Relaxed structures from a DFT study of these cases:
- Ti in place of one Cu atom in the top plane of the Cu(111) surface
- Ti in place of one Cu atom 2.1 Å below the Cu(111) surface
- Ti in place of one Cu atom 4.1 Å below the Cu(111) surface

They can include metastable forms, forms that only their symmetry keeps from distorting, and reference structures, such as a clean host or a free molecule. Many lattices were held, and may come from another functional. Learned potentials proposed many of the starting structures, and made any amorphous part.

A slab (53 Cu and 1 Ti atoms), relaxed in rev-vdW-DF2 with the first 18 atoms held:
54
Lattice="7.6515 0 0 -3.8258 6.6264 0 0 0 23.9" pbc="T T F"
Cu 0 0 5.5
Cu 2.55 0 5.5
Cu 5.101 0 5.5
Cu -1.275 2.209 5.5
Cu 1.275 2.209 5.5
Cu 3.826 2.209 5.5
Cu -2.55 4.418 5.5
Cu 0 4.418 5.5
Cu 2.55 4.418 5.5
Cu 0 1.472 7.583
Cu 2.551 1.472 7.583
Cu 5.101 1.472 7.583
Cu -1.275 3.681 7.583
Cu 1.275 3.681 7.583
Cu 3.826 3.681 7.583
Cu -2.551 5.89 7.583
Cu 0 5.89 7.583
Cu 2.55 5.89 7.583
Cu 1.275 0.736 9.653
Cu 3.825 0.737 9.666
Cu 6.374 0.737 9.666
Cu -0.002 2.945 9.666
Cu 2.551 2.944 9.666
Cu 5.1 2.944 9.668
Cu -1.277 5.152 9.666
Cu 1.274 5.153 9.668
Cu 3.826 5.152 9.666
Cu -0.001 0 11.735
Cu 2.547 0 11.734
Cu 1.273 2.206 11.734
Cu -0.002 4.416 11.749
Cu 2.548 4.416 11.749
Cu 1.272 6.625 11.749
Cu 3.826 2.209 11.751
Cu 6.371 2.21 11.752
Cu 5.099 4.413 11.752
Cu 0.001 1.468 13.819
Cu 2.542 1.467 13.819
Cu 5.096 1.473 13.842
Cu -1.281 3.678 13.842
Cu 1.271 3.686 13.844
Cu 3.823 3.677 13.842
Cu -2.554 5.893 13.819
Cu 0.002 5.884 13.844
Cu 2.541 5.885 13.843
Cu 1.269 0.733 15.901
Cu 3.811 0.751 15.911
Cu 6.377 0.751 15.911
Cu -0.019 2.925 15.911
Cu 2.556 2.925 15.911
Cu 5.095 2.941 15.93
Cu -1.302 5.147 15.911
Cu 3.839 5.147 15.911
Ti 1.269 5.15 16.058

A slab (53 Cu and 1 Ti atoms), relaxed in rev-vdW-DF2 with the first 18 atoms held:
54
Lattice="7.6515 0 0 -3.8258 6.6264 0 0 0 23.9" pbc="T T F"
Cu 0 0 5.5
Cu 2.55 0 5.5
Cu 5.101 0 5.5
Cu -1.275 2.209 5.5
Cu 1.275 2.209 5.5
Cu 3.826 2.209 5.5
Cu -2.55 4.418 5.5
Cu 0 4.418 5.5
Cu 2.55 4.418 5.5
Cu 0 1.472 7.583
Cu 2.551 1.472 7.583
Cu 5.101 1.472 7.583
Cu -1.275 3.681 7.583
Cu 1.275 3.681 7.583
Cu 3.826 3.681 7.583
Cu -2.551 5.89 7.583
Cu 0 5.89 7.583
Cu 2.55 5.89 7.583
Cu 1.271 0.739 9.657
Cu 3.825 0.737 9.668
Cu 6.379 0.739 9.657
Cu 0 2.941 9.657
Cu 2.554 2.947 9.672
Cu 5.097 2.947 9.672
Cu 3.826 5.15 9.673
Cu -1.275 5.154 9.668
Cu 1.274 5.153 9.668
Cu -0.001 0.001 11.744
Cu 2.542 0.005 11.743
Cu 5.108 0.005 11.743
Cu -1.275 2.209 11.743
Cu 1.274 2.209 11.743
Cu -0.001 4.408 11.743
Cu 3.825 2.208 11.763
Cu -2.55 4.418 11.764
Cu 2.549 4.418 11.764
Cu -0.001 1.474 13.832
Cu 2.544 1.492 13.851
Cu 5.106 1.491 13.852
Cu -1.289 3.667 13.852
Cu 1.287 3.667 13.852
Cu 3.825 3.682 13.852
Cu -2.57 5.887 13.852
Ti -0.001 5.89 13.931
Cu 2.568 5.887 13.852
Cu 1.273 0.74 15.896
Cu 6.377 0.74 15.896
Cu -0.001 2.945 15.896
Cu 2.561 2.954 15.935
Cu 5.089 2.954 15.935
Cu 3.825 5.143 15.934
Cu 3.825 0.755 16.003
Cu -1.291 5.147 16.004
Cu 1.288 5.147 16.004

A slab (53 Cu and 1 Ti atoms), relaxed in rev-vdW-DF2 with the first 18 atoms held:
54
Lattice="7.6515 0 0 -3.8258 6.6264 0 0 0 23.9" pbc="T T F"
Cu 0 0 5.5
Cu 2.55 0 5.5
Cu 5.101 0 5.5
Cu -1.275 2.209 5.5
Cu 1.275 2.209 5.5
Cu 3.826 2.209 5.5
Cu -2.55 4.418 5.5
Cu 0 4.418 5.5
Cu 2.55 4.418 5.5
Cu 0 1.472 7.583
Cu 2.551 1.472 7.583
Cu 5.101 1.472 7.583
Cu -1.275 3.681 7.583
Cu 1.275 3.681 7.583
Cu 3.826 3.681 7.583
Cu -2.551 5.89 7.583
Cu 0 5.89 7.583
Cu 2.55 5.89 7.583
Cu 1.278 0.738 9.669
Cu 3.826 0.733 9.68
Cu 6.373 0.738 9.669
Cu 0 2.934 9.665
Cu 2.548 2.946 9.68
Cu 5.104 2.946 9.68
Cu -1.285 5.159 9.665
Cu 1.285 5.159 9.665
Cu 3.826 5.15 9.669
Cu 0 0 11.758
Cu 2.545 0.016 11.774
Cu 5.106 0.016 11.774
Cu 1.287 2.195 11.774
Cu 3.826 2.208 11.77
Cu 6.365 2.195 11.774
Ti 0 4.417 11.812
Cu 2.567 4.414 11.774
Cu 5.084 4.414 11.774
Cu 0 1.478 13.859
Cu 2.556 1.475 13.88
Cu 5.095 1.475 13.88
Cu -1.294 3.67 13.916
Cu 1.293 3.67 13.916
Cu 3.826 3.675 13.88
Cu -2.546 5.887 13.859
Cu 0 5.911 13.916
Cu 2.545 5.887 13.859
Cu 1.274 0.735 15.923
Cu 6.377 0.735 15.923
Cu 3.826 5.155 15.923
Cu 3.825 0.736 15.963
Cu 0 2.94 15.963
Cu 2.551 2.944 15.963
Cu 5.1 2.944 15.963
Cu -1.279 5.156 15.963
Cu 1.279 5.156 15.963
